Relaxed structures from a DFT study of the reaction N-H* + MoO2Cl2 → N-MoO2Cl* + HCl (first ligand exchange) on AlN(10-10), with one NH2 on each top Al and one H on each top N

They can include metastable forms and reference structures, such as a clean host or a free molecule. Learned potentials proposed many of the starting structures, and made any amorphous part.

A slab (Al48Cl2H36MoN60O2), relaxed in r2SCAN+rVV10 with the first 72 atoms held:
149
Lattice="10.556 0 0 -4.6852 8.7729 0 0 0 30" pbc="T T F"
H 1.182 0.505 6
H 3.919 1.971 6
H 6.657 3.428 6
H -1.161 4.895 6
H 1.577 6.352 6
H 4.315 7.818 6
H 2.739 0.37 6.476
H 5.476 1.83 6.475
H 8.215 3.294 6.476
H 0.396 4.754 6.476
H 3.135 6.218 6.476
H 5.872 7.679 6.476
N 1.778 0.233 6.77
N 4.515 1.695 6.77
N 7.253 3.156 6.771
N -0.566 4.62 6.77
N 2.173 6.081 6.771
N 4.91 7.544 6.77
H 8.093 1.277 7.665
H 0.274 2.738 7.665
H 3.012 4.201 7.665
H 5.75 5.662 7.665
H -2.068 7.125 7.665
H 0.67 8.586 7.665
Al 1.391 0.721 8.49
Al 4.128 2.183 8.49
Al 6.866 3.645 8.49
Al -0.952 5.107 8.49
Al 1.786 6.569 8.49
Al 4.524 8.031 8.49
N 8.298 0.921 8.607
N 0.48 2.384 8.607
N 3.218 3.846 8.607
N 5.956 5.308 8.607
N -1.863 6.77 8.607
N 0.875 8.232 8.607
N 3.023 0.95 9.423
N 5.761 2.412 9.423
N -2.057 3.875 9.423
N 0.681 5.337 9.423
N 3.418 6.799 9.423
N -4.4 8.261 9.423
Al 6.633 0.752 9.457
Al 9.371 2.214 9.457
Al 1.553 3.676 9.457
Al 4.29 5.138 9.457
Al 7.028 6.6 9.457
Al -0.79 8.062 9.457
Al 0.003 0.001 11.213
N 6.924 0.212 11.232
Al 2.741 1.463 11.213
N -0.894 1.674 11.232
Al 5.479 2.925 11.213
N 1.843 3.136 11.232
Al -2.339 4.387 11.213
N 4.581 4.598 11.232
Al 0.398 5.849 11.213
N -3.237 6.06 11.232
Al 3.136 7.311 11.213
N -0.499 7.522 11.232
Al 5.278 0.001 12.131
N 1.648 0.213 12.116
Al 8.016 1.463 12.131
N 4.386 1.676 12.116
Al 0.198 2.925 12.131
N 7.124 3.138 12.116
Al 2.936 4.387 12.131
N -0.694 4.6 12.116
Al 5.673 5.849 12.131
N 2.043 6.062 12.116
Al -2.145 7.311 12.131
N 4.781 7.524 12.116
Al 1.368 0.732 13.905
N 8.296 0.944 13.916
Al 4.108 2.197 13.905
N 0.476 2.406 13.919
Al 6.846 3.657 13.91
N 3.214 3.869 13.919
Al -0.974 5.116 13.907
N 5.95 5.329 13.92
Al 1.768 6.58 13.906
N -1.868 6.791 13.919
Al 4.503 8.041 13.907
N 0.873 8.254 13.918
Al 6.653 0.735 14.813
N 3.019 0.941 14.801
Al -1.17 2.195 14.822
N 5.752 2.405 14.81
Al 1.568 3.656 14.82
N -2.064 3.871 14.813
Al 4.306 5.115 14.829
N 0.673 5.331 14.804
Al 7.041 6.577 14.822
N 3.41 6.791 14.809
Al -0.774 8.04 14.809
N -4.407 8.253 14.804
Al -0.012 0.026 16.582
N 6.929 0.217 16.599
Al 2.716 1.492 16.57
N -0.896 1.678 16.605
Al 5.469 2.954 16.589
N 1.845 3.141 16.605
Al 8.199 4.402 16.598
N 4.584 4.6 16.617
Al 0.391 5.857 16.581
N -3.231 6.064 16.611
Al 3.132 7.331 16.588
N -0.492 7.518 16.607
N 1.66 0.201 17.417
N 4.385 1.655 17.426
N 7.13 3.105 17.441
N -0.687 4.582 17.437
N 2.051 6.049 17.431
N 4.799 7.502 17.426
Al 0.214 2.898 17.549
Al -2.139 7.313 17.505
Al 0.602 8.763 17.473
Al 8.036 1.447 17.553
Al 2.95 4.367 17.556
Al 5.692 5.829 17.566
H 1.455 0.571 18.36
H 4.185 1.894 18.402
H 6.924 3.522 18.367
H -0.727 4.871 18.419
H 1.842 6.256 18.413
H 4.579 7.83 18.375
N 8.366 0.864 19.253
N 0.498 2.337 19.252
N 3.156 4.079 19.328
N 5.983 5.219 19.253
N -1.926 6.957 19.317
N 0.954 8.48 19.303
H 1.946 8.256 19.43
H 9.338 0.906 19.545
H -2.157 5.997 19.562
H 1.388 2.613 19.653
H 5.122 4.849 19.654
H 5.538 0.613 19.761
H 3.524 3.282 19.829
H -2.591 7.519 19.845
H -0.195 2.509 19.97
H 2.528 4.564 19.959
H 6.436 5.753 19.981
O 0.571 5.902 20.041
H 7.823 1.148 20.059
Cl 3.395 0.74 20.841
Mo -0.088 7.271 20.846
O 1.086 7.751 21.951
Cl -1.668 6.387 22.287

A slab (Al48Cl2H36MoN60O2), relaxed in r2SCAN+rVV10 with the first 72 atoms held:
149
Lattice="10.556 0 0 -4.6852 8.7729 0 0 0 30" pbc="T T F"
H 1.182 0.505 6
H 3.919 1.971 6
H 6.657 3.428 6
H -1.161 4.895 6
H 1.577 6.352 6
H 4.315 7.818 6
H 2.739 0.37 6.476
H 5.476 1.83 6.475
H 8.215 3.294 6.476
H 0.396 4.754 6.476
H 3.135 6.218 6.476
H 5.872 7.679 6.476
N 1.778 0.233 6.77
N 4.515 1.695 6.77
N 7.253 3.156 6.771
N -0.566 4.62 6.77
N 2.173 6.081 6.771
N 4.91 7.544 6.77
H 8.093 1.277 7.665
H 0.274 2.738 7.665
H 3.012 4.201 7.665
H 5.75 5.662 7.665
H -2.068 7.125 7.665
H 0.67 8.586 7.665
Al 1.391 0.721 8.49
Al 4.128 2.183 8.49
Al 6.866 3.645 8.49
Al -0.952 5.107 8.49
Al 1.786 6.569 8.49
Al 4.524 8.031 8.49
N 8.298 0.921 8.607
N 0.48 2.384 8.607
N 3.218 3.846 8.607
N 5.956 5.308 8.607
N -1.863 6.77 8.607
N 0.875 8.232 8.607
N 3.023 0.95 9.423
N 5.761 2.412 9.423
N -2.057 3.875 9.423
N 0.681 5.337 9.423
N 3.418 6.799 9.423
N -4.4 8.261 9.423
Al 6.633 0.752 9.457
Al 9.371 2.214 9.457
Al 1.553 3.676 9.457
Al 4.29 5.138 9.457
Al 7.028 6.6 9.457
Al -0.79 8.062 9.457
Al 0.003 0.001 11.213
N 6.924 0.212 11.232
Al 2.741 1.463 11.213
N -0.894 1.674 11.232
Al 5.479 2.925 11.213
N 1.843 3.136 11.232
Al -2.339 4.387 11.213
N 4.581 4.598 11.232
Al 0.398 5.849 11.213
N -3.237 6.06 11.232
Al 3.136 7.311 11.213
N -0.499 7.522 11.232
Al 5.278 0.001 12.131
N 1.648 0.213 12.116
Al 8.016 1.463 12.131
N 4.386 1.676 12.116
Al 0.198 2.925 12.131
N 7.124 3.138 12.116
Al 2.936 4.387 12.131
N -0.694 4.6 12.116
Al 5.673 5.849 12.131
N 2.043 6.062 12.116
Al -2.145 7.311 12.131
N 4.781 7.524 12.116
Al 1.368 0.733 13.905
N 8.295 0.944 13.922
Al 4.109 2.196 13.904
N 0.475 2.406 13.92
Al 6.847 3.656 13.908
N 3.213 3.869 13.919
Al -0.973 5.116 13.906
N 5.949 5.328 13.915
Al 1.768 6.581 13.907
N -1.868 6.79 13.918
Al 4.502 8.043 13.909
N 0.872 8.254 13.92
Al 6.651 0.732 14.822
N 3.018 0.94 14.802
Al -1.168 2.192 14.83
N 5.754 2.405 14.804
Al 1.567 3.656 14.819
N -2.061 3.868 14.809
Al 4.305 5.12 14.823
N 0.674 5.332 14.804
Al 7.037 6.577 14.811
N 3.409 6.795 14.814
Al -0.774 8.039 14.809
N -4.406 8.256 14.809
Al 10.537 0.022 16.589
N 6.918 0.211 16.616
Al 2.727 1.498 16.57
N 9.661 1.674 16.62
Al 5.464 2.953 16.581
N 1.841 3.139 16.604
Al 8.199 4.402 16.588
N 4.582 4.605 16.605
Al 0.393 5.858 16.582
N 7.314 6.059 16.593
Al 3.133 7.333 16.599
N -0.497 7.516 16.607
N 1.662 0.204 17.422
N 4.388 1.657 17.422
N 7.129 3.11 17.423
N -0.687 4.584 17.434
N 2.053 6.047 17.436
N 4.803 7.5 17.443
Al 2.951 4.362 17.544
Al -2.147 7.295 17.48
Al 0.584 8.768 17.494
Al 8.022 1.444 17.565
Al 0.211 2.902 17.558
Al 5.684 5.823 17.558
H 1.572 0.492 18.4
H 4.194 2.036 18.363
H 6.963 3.5 18.362
H -0.749 4.89 18.41
H 1.84 6.225 18.423
H 4.576 7.882 18.376
N 3.26 3.818 19.249
N 5.974 5.195 19.242
N 8.349 0.868 19.263
N 0.339 2.556 19.331
N -2.032 6.867 19.282
N 0.826 8.43 19.336
H -2.336 5.909 19.456
H 1.792 8.156 19.518
H 9.187 1.333 19.617
H 2.547 3.214 19.642
H 5.342 4.469 19.562
H 5.405 0.552 19.816
H 0.833 1.822 19.821
H -2.701 7.432 19.802
H 7.674 0.932 20.013
H 0.277 3.341 19.969
H 3.455 4.507 19.966
O 0.453 5.825 20.033
H 6.196 5.766 20.046
Cl 3.129 0.578 20.84
Mo -0.27 7.159 20.839
O 0.87 7.686 21.962
Cl -1.825 6.18 22.239

A slab (Al48Cl2H36MoN60O2), relaxed in r2SCAN+rVV10 with the first 72 atoms held:
149
Lattice="10.556 0 0 -4.6852 8.7729 0 0 0 30" pbc="T T F"
H 1.182 0.505 6
H 3.919 1.971 6
H 6.657 3.428 6
H -1.161 4.895 6
H 1.577 6.352 6
H 4.315 7.818 6
H 2.739 0.37 6.476
H 5.476 1.83 6.475
H 8.215 3.294 6.476
H 0.396 4.754 6.476
H 3.135 6.218 6.476
H 5.872 7.679 6.476
N 1.778 0.233 6.77
N 4.515 1.695 6.77
N 7.253 3.156 6.771
N -0.566 4.62 6.77
N 2.173 6.081 6.771
N 4.91 7.544 6.77
H 8.093 1.277 7.665
H 0.274 2.738 7.665
H 3.012 4.201 7.665
H 5.75 5.662 7.665
H -2.068 7.125 7.665
H 0.67 8.586 7.665
Al 1.391 0.721 8.49
Al 4.128 2.183 8.49
Al 6.866 3.645 8.49
Al -0.952 5.107 8.49
Al 1.786 6.569 8.49
Al 4.524 8.031 8.49
N 8.298 0.921 8.607
N 0.48 2.384 8.607
N 3.218 3.846 8.607
N 5.956 5.308 8.607
N -1.863 6.77 8.607
N 0.875 8.232 8.607
N 3.023 0.95 9.423
N 5.761 2.412 9.423
N -2.057 3.875 9.423
N 0.681 5.337 9.423
N 3.418 6.799 9.423
N -4.4 8.261 9.423
Al 6.633 0.752 9.457
Al 9.371 2.214 9.457
Al 1.553 3.676 9.457
Al 4.29 5.138 9.457
Al 7.028 6.6 9.457
Al -0.79 8.062 9.457
Al 0.003 0.001 11.213
N 6.924 0.212 11.232
Al 2.741 1.463 11.213
N -0.894 1.674 11.232
Al 5.479 2.925 11.213
N 1.843 3.136 11.232
Al -2.339 4.387 11.213
N 4.581 4.598 11.232
Al 0.398 5.849 11.213
N -3.237 6.06 11.232
Al 3.136 7.311 11.213
N -0.499 7.522 11.232
Al 5.278 0.001 12.131
N 1.648 0.213 12.116
Al 8.016 1.463 12.131
N 4.386 1.676 12.116
Al 0.198 2.925 12.131
N 7.124 3.138 12.116
Al 2.936 4.387 12.131
N -0.694 4.6 12.116
Al 5.673 5.849 12.131
N 2.043 6.062 12.116
Al -2.145 7.311 12.131
N 4.781 7.524 12.116
Al 1.369 0.732 13.908
N 8.296 0.943 13.921
Al 4.106 2.194 13.904
N 0.475 2.405 13.919
Al 6.849 3.658 13.904
N 3.211 3.867 13.917
Al -0.97 5.119 13.908
N 5.952 5.331 13.917
Al 1.765 6.58 13.906
N -1.869 6.791 13.919
Al 4.506 8.044 13.907
N 0.869 8.253 13.92
Al 6.649 0.728 14.812
N 3.016 0.942 14.804
Al -1.165 2.192 14.825
N 5.759 2.401 14.796
Al 1.564 3.657 14.823
N -2.061 3.866 14.805
Al 4.303 5.119 14.814
N 0.676 5.335 14.81
Al -3.514 6.58 14.824
N 3.412 6.796 14.804
Al -0.779 8.039 14.82
N -4.408 8.256 14.816
Al -0.002 0.015 16.601
N 6.926 0.202 16.614
Al 2.722 1.491 16.579
N 9.659 1.665 16.62
Al 5.458 2.959 16.563
N 1.829 3.134 16.605
Al -2.348 4.418 16.58
N 4.573 4.6 16.591
Al 0.387 5.867 16.595
N -3.239 6.066 16.608
Al 3.133 7.318 16.585
N -0.499 7.527 16.613
N 1.671 0.194 17.441
N 4.398 1.668 17.409
N 7.125 3.127 17.41
N -0.681 4.574 17.426
N 2.057 6.045 17.434
N 4.797 7.496 17.444
Al 5.276 0.01 17.489
Al 8.005 1.462 17.501
Al 2.942 4.353 17.541
Al 5.682 5.802 17.544
Al 0.202 2.903 17.563
Al -2.137 7.282 17.56
H 4.246 2.077 18.346
H 1.501 0.573 18.382
H 6.952 3.464 18.366
H -0.884 4.967 18.36
H 2.008 6.306 18.427
H 4.58 7.683 18.428
N 3.164 3.753 19.225
N -1.906 6.632 19.241
N 8.109 1.142 19.326
N 0.464 2.364 19.286
N 5.927 5.249 19.256
N 0.594 8.448 19.344
H -2.628 5.978 19.537
H 8.774 0.441 19.637
H 2.573 3.016 19.585
H 5.446 4.415 19.578
H 0.612 7.464 19.601
H -0.111 1.673 19.743
H -0.322 8.772 19.659
H 8.418 2.007 19.769
H 0.69 3.053 19.992
H 3.441 4.345 19.994
H 5.884 5.908 20.023
H -1.592 7.117 20.068
O 5.766 2.09 20.511
Cl 3.019 7.161 20.5
Mo 6.474 0.614 20.977
O 0.707 8.678 22.06
Cl 8.209 1.231 22.379

A slab (Al48Cl2H36MoN60O2), relaxed in r2SCAN+rVV10 with the first 72 atoms held:
149
Lattice="10.556 0 0 -4.6852 8.7729 0 0 0 30" pbc="T T F"
H 1.182 0.505 6
H 3.92 1.971 6
H 6.657 3.428 6
H -1.161 4.895 6
H 1.577 6.352 6
H 4.315 7.818 6
H 2.739 0.37 6.476
H 5.476 1.83 6.475
H 8.215 3.294 6.476
H 0.396 4.754 6.476
H 3.135 6.218 6.476
H 5.872 7.679 6.476
N 1.778 0.233 6.77
N 4.515 1.695 6.77
N 7.253 3.156 6.77
N -0.566 4.62 6.77
N 2.173 6.081 6.771
N 4.91 7.544 6.77
H 8.093 1.277 7.665
H 0.274 2.738 7.665
H 3.012 4.201 7.665
H 5.75 5.662 7.665
H -2.068 7.125 7.665
H 0.67 8.586 7.665
Al 1.391 0.721 8.49
Al 4.128 2.183 8.49
Al 6.866 3.645 8.49
Al -0.952 5.107 8.49
Al 1.786 6.569 8.49
Al 4.524 8.031 8.49
N 8.298 0.921 8.608
N 0.48 2.384 8.607
N 3.218 3.846 8.607
N 5.956 5.308 8.607
N -1.863 6.77 8.607
N 0.875 8.232 8.607
N 3.023 0.95 9.423
N 5.761 2.412 9.423
N -2.057 3.875 9.423
N 0.681 5.337 9.423
N 3.418 6.799 9.423
N -4.4 8.261 9.423
Al 6.633 0.752 9.457
Al 9.371 2.214 9.457
Al 1.553 3.676 9.457
Al 4.29 5.138 9.457
Al 7.028 6.6 9.457
Al -0.79 8.062 9.457
Al 0.003 0.001 11.213
N 6.924 0.212 11.232
Al 2.741 1.463 11.213
N -0.894 1.674 11.232
Al 5.479 2.925 11.213
N 1.844 3.136 11.232
Al -2.339 4.387 11.213
N 4.581 4.598 11.232
Al 0.398 5.849 11.213
N -3.237 6.06 11.232
Al 3.136 7.311 11.213
N -0.499 7.522 11.232
Al 5.278 0.001 12.131
N 1.648 0.214 12.116
Al 8.016 1.463 12.131
N 4.386 1.676 12.116
Al 0.198 2.925 12.131
N 7.124 3.138 12.116
Al 2.936 4.387 12.131
N -0.694 4.6 12.116
Al 5.673 5.849 12.131
N 2.043 6.062 12.116
Al -2.145 7.311 12.131
N 4.781 7.524 12.116
Al 1.368 0.731 13.905
N 8.296 0.944 13.916
Al 4.108 2.197 13.905
N 0.476 2.406 13.919
Al 6.846 3.657 13.91
N 3.214 3.869 13.92
Al -0.974 5.117 13.907
N 5.95 5.329 13.92
Al 1.768 6.579 13.906
N -1.868 6.791 13.919
Al 4.503 8.041 13.907
N 0.873 8.254 13.918
Al 6.653 0.735 14.813
N 3.019 0.941 14.801
Al -1.17 2.195 14.822
N 5.752 2.405 14.809
Al 1.568 3.656 14.82
N -2.063 3.871 14.813
Al 4.306 5.116 14.829
N 0.673 5.331 14.804
Al 7.04 6.577 14.822
N 3.411 6.791 14.81
Al -0.774 8.04 14.809
N -4.407 8.253 14.806
Al -0.012 0.026 16.583
N 6.93 0.217 16.599
Al 2.716 1.492 16.57
N -0.896 1.677 16.605
Al 5.469 2.954 16.588
N 1.846 3.141 16.605
Al 8.199 4.402 16.597
N 4.584 4.6 16.617
Al 0.391 5.857 16.581
N -3.231 6.064 16.611
Al 3.131 7.331 16.589
N -0.491 7.518 16.607
N 1.661 0.201 17.417
N 4.385 1.655 17.425
N 7.13 3.106 17.438
N -0.686 4.581 17.437
N 2.051 6.049 17.431
N 4.799 7.502 17.432
Al 0.214 2.897 17.549
Al -2.138 7.313 17.505
Al 0.603 8.763 17.474
Al 8.035 1.45 17.551
Al 2.949 4.367 17.557
Al 5.693 5.826 17.567
H 1.457 0.571 18.36
H 4.185 1.894 18.401
H 6.923 3.524 18.364
H -0.727 4.87 18.419
H 1.841 6.256 18.414
H 4.582 7.823 18.384
N 8.343 0.884 19.262
N 0.499 2.332 19.251
N 3.157 4.077 19.328
N 5.989 5.206 19.252
N -1.925 6.956 19.316
N 0.95 8.481 19.304
H 1.946 8.274 19.436
H 9.312 0.895 19.564
H -2.153 5.995 19.56
H 1.386 2.613 19.655
H 5.126 4.837 19.653
H 5.523 0.614 19.76
H 3.518 3.276 19.828
H -2.591 7.516 19.846
H -0.197 2.494 19.967
H 2.53 4.564 19.959
H 6.445 5.735 19.982
O 0.574 5.901 20.041
H 7.804 1.222 20.05
Cl 3.397 0.74 20.847
Mo -0.086 7.269 20.846
O 1.085 7.745 21.956
Cl -1.669 6.383 22.282

A slab (Al48ClH35MoN60O2), relaxed in r2SCAN+rVV10 with the first 72 atoms held:
147
Lattice="10.556 0 0 -4.6852 8.7729 0 0 0 30" pbc="T T F"
H 1.182 0.505 6
H 3.919 1.971 6
H 6.657 3.428 6
H -1.161 4.895 6
H 1.577 6.352 6
H 4.315 7.818 6
H 2.739 0.37 6.476
H 5.476 1.83 6.475
H 8.215 3.294 6.476
H 0.396 4.754 6.475
H 3.135 6.218 6.476
H 5.872 7.679 6.476
N 1.778 0.233 6.77
N 4.515 1.695 6.77
N 7.253 3.156 6.771
N -0.566 4.62 6.77
N 2.173 6.081 6.771
N 4.91 7.544 6.77
H 8.093 1.277 7.665
H 0.274 2.738 7.665
H 3.012 4.201 7.665
H 5.75 5.662 7.665
H -2.068 7.125 7.665
H 0.67 8.586 7.665
Al 1.391 0.721 8.49
Al 4.128 2.183 8.49
Al 6.866 3.645 8.49
Al -0.952 5.107 8.49
Al 1.786 6.569 8.49
Al 4.524 8.031 8.49
N 8.298 0.921 8.607
N 0.48 2.384 8.607
N 3.218 3.846 8.607
N 5.956 5.308 8.607
N -1.863 6.77 8.607
N 0.875 8.232 8.607
N 3.023 0.95 9.423
N 5.761 2.412 9.423
N -2.057 3.875 9.423
N 0.681 5.337 9.423
N 3.418 6.799 9.423
N -4.4 8.261 9.423
Al 6.633 0.752 9.457
Al 9.371 2.214 9.457
Al 1.553 3.676 9.457
Al 4.29 5.138 9.457
Al 7.028 6.6 9.457
Al -0.79 8.062 9.457
Al 0.003 0.001 11.213
N 6.924 0.212 11.232
Al 2.741 1.463 11.213
N -0.894 1.674 11.232
Al 5.479 2.925 11.213
N 1.843 3.136 11.232
Al -2.339 4.387 11.213
N 4.581 4.598 11.232
Al 0.398 5.849 11.213
N -3.237 6.06 11.232
Al 3.136 7.311 11.213
N -0.499 7.522 11.232
Al 5.278 0.001 12.131
N 1.648 0.213 12.116
Al 8.016 1.463 12.131
N 4.386 1.676 12.116
Al 0.198 2.925 12.131
N 7.124 3.138 12.116
Al 2.936 4.387 12.131
N -0.694 4.6 12.116
Al 5.673 5.849 12.131
N 2.043 6.062 12.116
Al -2.145 7.311 12.131
N 4.781 7.524 12.116
Al 1.368 0.732 13.904
N 8.291 0.941 13.919
Al 4.111 2.194 13.904
N 0.471 2.405 13.919
Al 6.848 3.658 13.905
N 3.215 3.868 13.919
Al -0.972 5.117 13.907
N 5.952 5.332 13.922
Al 1.768 6.582 13.905
N -1.868 6.789 13.92
Al 4.504 8.043 13.906
N 0.87 8.253 13.921
Al 6.648 0.729 14.823
N 3.019 0.938 14.795
Al 9.379 2.193 14.823
N 5.759 2.406 14.801
Al 1.565 3.657 14.816
N -2.066 3.873 14.808
Al 4.305 5.12 14.823
N 0.677 5.334 14.804
Al -3.511 6.579 14.828
N 3.411 6.795 14.809
Al -0.775 8.036 14.816
N -4.405 8.252 14.805
Al 10.541 0.023 16.579
N 6.909 0.201 16.62
Al 2.722 1.493 16.561
N 9.64 1.662 16.605
Al 5.471 2.958 16.572
N 1.835 3.135 16.596
Al -2.352 4.41 16.59
N 4.585 4.606 16.609
Al 0.394 5.856 16.585
N -3.231 6.074 16.631
Al 3.128 7.33 16.588
N -0.5 7.512 16.614
N 1.661 0.202 17.423
N 4.39 1.674 17.396
N 7.134 3.12 17.431
N -0.686 4.572 17.409
N 2.065 6.037 17.436
N 4.796 7.507 17.438
Al 5.257 0.002 17.512
Al 0.196 2.888 17.529
Al 2.948 4.344 17.544
Al -2.132 7.313 17.535
Al 8.006 1.435 17.561
Al 5.677 5.829 17.558
H 1.477 0.626 18.346
H 4.205 2.052 18.338
H 6.964 3.482 18.378
H -0.73 4.821 18.41
H 1.95 6.301 18.418
H 4.613 7.873 18.382
N 0.422 2.272 19.23
N 3.195 3.744 19.246
N 8.173 0.868 19.279
N 5.946 5.278 19.276
N 0.533 8.38 19.311
N -1.919 6.99 19.397
H -0.242 1.567 19.537
H 2.514 3.058 19.559
H 5.328 4.537 19.596
H 7.65 0.085 19.656
H -2.403 6.137 19.687
H 5.371 0.431 19.897
H -2.389 7.737 19.907
H 8.345 1.501 20.048
H 0.491 2.958 19.974
H 3.273 4.422 19.997
O 0.003 5.253 20.023
H 5.988 5.945 20.037
Mo 0.098 6.914 20.495
Cl 2.366 6.792 21.211
O -0.68 7.313 21.943

A slab (Al48ClH35MoN60O2), relaxed in r2SCAN+rVV10 with the first 72 atoms held:
147
Lattice="10.556 0 0 -4.6852 8.7729 0 0 0 30" pbc="T T F"
H 1.182 0.505 6
H 3.919 1.971 6
H 6.657 3.428 6
H -1.161 4.895 6
H 1.577 6.352 6
H 4.315 7.818 6
H 2.739 0.37 6.476
H 5.476 1.83 6.475
H 8.215 3.294 6.476
H 0.396 4.754 6.476
H 3.135 6.218 6.476
H 5.872 7.679 6.476
N 1.778 0.233 6.77
N 4.515 1.695 6.77
N 7.253 3.156 6.771
N -0.566 4.62 6.77
N 2.173 6.081 6.771
N 4.91 7.544 6.77
H 8.093 1.277 7.665
H 0.274 2.738 7.665
H 3.012 4.201 7.665
H 5.75 5.662 7.665
H -2.068 7.125 7.665
H 0.67 8.586 7.665
Al 1.391 0.721 8.49
Al 4.128 2.183 8.49
Al 6.866 3.645 8.49
Al -0.952 5.107 8.49
Al 1.786 6.569 8.49
Al 4.524 8.031 8.49
N 8.298 0.921 8.607
N 0.48 2.384 8.607
N 3.218 3.846 8.607
N 5.956 5.308 8.607
N -1.863 6.77 8.607
N 0.875 8.232 8.607
N 3.023 0.95 9.423
N 5.761 2.412 9.423
N -2.057 3.875 9.423
N 0.681 5.337 9.423
N 3.418 6.799 9.423
N -4.4 8.261 9.423
Al 6.633 0.752 9.457
Al 9.371 2.214 9.457
Al 1.553 3.676 9.457
Al 4.29 5.138 9.457
Al 7.028 6.6 9.457
Al -0.79 8.062 9.457
Al 0.003 0.001 11.213
N 6.924 0.212 11.232
Al 2.741 1.463 11.213
N -0.894 1.674 11.232
Al 5.479 2.925 11.213
N 1.843 3.136 11.232
Al -2.339 4.387 11.213
N 4.581 4.598 11.232
Al 0.398 5.849 11.213
N -3.237 6.06 11.232
Al 3.136 7.311 11.213
N -0.499 7.522 11.232
Al 5.278 0.001 12.131
N 1.648 0.213 12.116
Al 8.016 1.463 12.131
N 4.386 1.676 12.116
Al 0.198 2.925 12.131
N 7.124 3.138 12.116
Al 2.936 4.387 12.131
N -0.694 4.6 12.116
Al 5.673 5.849 12.131
N 2.043 6.062 12.116
Al -2.145 7.311 12.131
N 4.781 7.524 12.116
Al 1.368 0.732 13.905
N 8.292 0.943 13.921
Al 4.11 2.195 13.904
N 0.471 2.404 13.921
Al 6.848 3.657 13.907
N 3.214 3.869 13.919
Al -0.973 5.118 13.906
N 5.952 5.331 13.92
Al 1.768 6.581 13.906
N -1.869 6.79 13.918
Al 4.503 8.044 13.905
N 0.872 8.254 13.92
Al 6.648 0.73 14.823
N 3.019 0.941 14.796
Al 9.38 2.193 14.828
N 5.757 2.405 14.803
Al 1.565 3.656 14.817
N -2.063 3.872 14.813
Al 4.306 5.118 14.822
N 0.675 5.332 14.8
Al -3.512 6.579 14.824
N 3.414 6.795 14.81
Al -0.776 8.039 14.812
N -4.408 8.253 14.807
Al -0.01 0.03 16.579
N 6.914 0.205 16.619
Al 2.724 1.491 16.566
N 9.642 1.667 16.619
Al 5.469 2.95 16.578
N 1.836 3.135 16.599
Al -2.351 4.411 16.596
N 4.584 4.603 16.607
Al 0.391 5.861 16.579
N -3.234 6.07 16.619
Al 3.122 7.331 16.586
N -0.504 7.515 16.602
N 1.658 0.205 17.419
N 4.391 1.661 17.41
N 7.134 3.119 17.432
N -0.683 4.583 17.427
N 2.066 6.033 17.418
N 4.796 7.509 17.437
Al 0.202 2.898 17.541
Al 2.946 4.349 17.542
Al 5.687 5.819 17.548
Al -2.137 7.312 17.529
Al 0.571 8.756 17.514
Al 8.002 1.443 17.562
H 1.474 0.615 18.348
H 4.234 2.014 18.363
H 6.93 3.511 18.364
H -0.719 4.867 18.415
H 1.862 6.3 18.385
H 4.657 7.799 18.406
N 0.443 2.305 19.249
N 8.042 1.042 19.344
N 3.204 3.779 19.253
N 5.931 5.24 19.253
N -1.886 7.006 19.346
N 0.739 8.357 19.303
H 6.201 0.173 19.644
H -0.315 1.73 19.603
H 2.596 3.028 19.563
H 5.247 4.582 19.616
H -2.207 6.099 19.673
H 8.264 0.183 19.827
H -2.406 7.673 19.91
H 8.064 1.783 20.032
H 0.632 3.003 19.959
H 3.206 4.455 20.008
O 0.361 5.471 20.016
H 6.246 5.818 20.019
Mo 0.287 7.076 20.64
O 1.657 7.252 21.621
Cl -1.307 7.537 22.274
